Relaxed surfaces of MnBi (P4/nmm)

Miller indices refer to the conventional cell with roughly a = 4.3 Å, c = 5.3 Å. A slab's termination, or an adsorbate's site, needn't be the most stable one. Unless it was free, the lattice is the bulk crystal's, which may come from another functional.

A (001) slab (6 Bi and 6 Mn atoms, net moment 24 μB), relaxed in r2SCAN+rVV10 with the first 4 atoms held:
12
Lattice="4.393 0 0 0 4.393 0 0 0 29.8082" pbc="T T F"
Bi 1.098 1.098 13.118
Mn 3.295 1.098 14.904
Mn 1.098 3.295 14.904
Bi 3.295 3.295 16.69
Bi 1.098 1.098 7.286
Mn 3.295 1.098 9.031
Mn 1.098 3.295 9.031
Bi 3.295 3.295 10.826
Bi 1.098 1.098 18.983
Mn 3.295 1.098 20.777
Mn 1.098 3.295 20.777
Bi 3.295 3.295 22.522
